Relaxed surfaces of IrOs3B4 (P-6m2)

Miller indices refer to the conventional cell with roughly a = 5.8 Å, c = 2.9 Å. A slab's termination, or an adsorbate's site, needn't be the most stable one. Unless it was free, the lattice is the bulk crystal's, which may come from another functional.

A (10-10) slab (12 B, 3 Ir and 9 Os atoms), relaxed in r2SCAN with the first 8 atoms held:
24
Lattice="2.8348 0 0 0 5.8216 0 0 0 27.8272" pbc="T T F"
Os 0 0 12.232
Ir 0 2.911 12.234
B 1.417 1.416 13.097
B 1.417 4.406 13.097
Os 0 1.458 14.757
Os 0 4.364 14.757
B 1.417 0 15.55
B 1.417 2.911 15.596
Ir 0 0 7.337
Os 0 2.911 7.321
B 1.417 1.468 7.973
B 1.417 4.353 7.973
Os 0 1.46 9.734
Os 0 4.361 9.734
B 1.417 0 10.548
B 1.417 2.911 10.506
Ir 0 0 17.276
Os 0 2.911 17.28
B 1.417 1.489 18.142
B 1.417 4.333 18.142
Os 0 1.453 19.84
Os 0 4.369 19.84
B 1.417 0 20.545
B 1.417 2.911 20.526

A (11-20) slab (16 B, 4 Ir and 12 Os atoms), relaxed in r2SCAN:
32
Lattice="2.8348 0 0 0 10.0833 0 0 0 26.028" pbc="T T F"
B 1.417 5.996 7.332
Os 0 7.491 7.364
B 1.417 8.45 8.643
Os 0 5.022 8.659
Ir 0 10.017 8.741
B 1.417 3.445 8.756
Os 0 2.488 10.042
B 1.417 0.815 10.057
B 1.417 5.912 10.108
Os 0 7.557 10.155
B 1.417 3.3 11.519
Os 0 0.004 11.568
Ir 0 5.027 11.572
B 1.417 8.402 11.588
B 1.417 0.858 12.956
Os 0 2.52 12.986
Os 0 7.561 13.042
B 1.417 5.9 13.072
B 1.417 3.361 14.44
Os 0 5.046 14.46
B 1.417 8.342 14.509
Ir 0 10.068 14.456
B 1.417 0.871 15.92
Os 0 2.516 15.873
B 1.417 5.857 15.971
Os 0 7.529 15.986
Ir 0 4.975 17.287
B 1.417 8.486 17.273
B 1.417 3.408 17.385
Os 0 10.063 17.369
B 1.417 0.955 18.696
Os 0 2.449 18.664

A (21-30) slab (24 B, 6 Ir and 18 Os atoms), relaxed in r2SCAN with the first 20 atoms held:
48
Lattice="2.8348 0 0 0 15.4025 0 0 0 27.0435" pbc="T T F"
B 1.417 14.302 11.321
B 1.417 6.631 11.356
Os 0 3.302 11.959
Ir 0 11.002 11.957
B 1.417 1.665 12.231
B 1.417 9.307 12.283
Os 0 6.048 12.91
Os 0 13.753 12.907
B 1.417 4.401 13.227
B 1.417 12.132 13.261
Ir 0 1.1 13.862
Os 0 8.803 13.864
B 1.417 7.166 14.137
B 1.417 14.808 14.188
Os 0 3.852 14.812
Os 0 11.549 14.815
B 1.417 9.902 15.132
B 1.417 2.23 15.167
Ir 0 6.601 15.768
Os 0 14.304 15.77
Os 0 12.679 7.357
B 1.417 11.202 7.612
Ir 0 0.038 8.282
B 1.417 13.86 8.442
Os 0 10.46 9.084
Os 0 2.741 9.208
B 1.417 1.173 9.406
B 1.417 8.931 9.503
Os 0 13.221 10.08
Ir 0 5.47 10.192
B 1.417 3.885 10.306
B 1.417 11.594 10.343
Os 0 0.555 11.036
Os 0 8.245 10.969
B 1.417 4.908 16.094
B 1.417 12.654 16.12
Os 0 9.346 16.7
Os 0 1.646 16.759
B 1.417 0.047 16.889
B 1.417 7.739 17.054
Ir 0 12.041 17.586
Os 0 4.383 17.706
B 1.417 2.793 17.889
B 1.417 10.522 18.009
Os 0 7.118 18.636
B 1.417 5.547 18.839
Os 0 9.8 19.444
B 1.417 8.339 19.746

A (40-41) slab (36 B, 9 Ir and 27 Os atoms), relaxed in r2SCAN with the first 32 atoms held:
72
Lattice="5.8216 0 0 2.9108 12.4093 0 0 0 24.9398" pbc="T T F"
Os 1.453 1.566 10.649
Os 4.369 1.566 10.649
Os 2.911 7.772 10.645
Ir 5.822 7.771 10.648
B 2.911 12.339 10.84
B 5.822 12.357 10.798
B 1.495 6.125 10.86
B 4.327 6.125 10.86
Os 1.453 4.156 11.801
Os 4.369 4.156 11.801
Os 2.911 10.362 11.797
Ir 5.822 10.361 11.799
B 2.911 2.538 11.95
B 5.822 2.52 11.991
B 4.327 8.715 12.012
B 7.316 8.715 12.012
Os 5.822 0.543 12.948
Ir 2.911 0.542 12.951
Os 4.369 6.746 12.952
Os 7.275 6.746 12.952
B 2.911 5.129 13.102
B 5.822 5.11 13.143
B 4.327 11.306 13.164
B 7.316 11.306 13.164
Ir 2.911 3.132 14.103
Os 5.822 3.133 14.1
Os 4.369 9.336 14.104
Os 7.275 9.336 14.104
B 1.416 1.486 14.315
B 4.406 1.486 14.315
B 2.911 7.719 14.253
B 5.822 7.7 14.295
Os 5.822 12.255 7.305
B 4.78 10.509 7.392
B 6.863 10.509 7.392
Ir 2.911 12.265 7.398
Os 4.396 8.726 8.396
Os 7.247 8.726 8.396
B 1.462 0.943 8.455
B 4.36 0.943 8.455
Os 2.911 2.535 8.488
Ir 5.822 2.542 8.474
B 2.911 7.124 8.543
B 5.822 7.088 8.496
Os 2.911 5.195 9.512
Ir 5.822 5.244 9.537
Os 4.372 11.358 9.515
Os 7.271 11.358 9.515
B 1.453 3.619 9.619
B 4.369 3.619 9.619
B 2.911 9.728 9.672
B 5.822 9.733 9.669
Ir 2.911 5.711 15.188
Os 5.822 5.741 15.206
Os 4.363 11.896 15.278
Os 7.281 11.896 15.278
B 1.42 4.109 15.417
B 4.402 4.109 15.417
B 5.822 10.251 15.494
B 2.911 10.273 15.611
Ir 2.911 8.282 16.239
Os 5.822 8.28 16.336
B 2.911 0.565 16.404
B 5.822 0.557 16.424
Os 1.451 2.085 16.413
Os 4.37 2.085 16.413
B 4.361 6.801 16.688
B 7.283 6.801 16.688
Os 1.448 4.738 17.363
Os 4.373 4.738 17.363
B 2.911 3.32 17.582
B 5.822 3.313 17.62
